Relaxed crystal structures

BaOs4Bi12 (Im-3), relaxed in r2SCAN:
{"group": "Im-3", "cell": {"a": 9.789}, "sites": [["Ba", "2a", 0, 0, 0], ["Os", "8c", 0.25, 0.25, 0.25], ["Bi", "24g", 0, 0.161, 0.338]]}

RaOs4Sb12 (Im-3), relaxed in r2SCAN:
{"group": "Im-3", "cell": {"a": 9.421}, "sites": [["Ra", "2a", 0, 0, 0], ["Os", "8c", 0.25, 0.25, 0.25], ["Sb", "24g", 0, 0.1593, 0.3443]]}
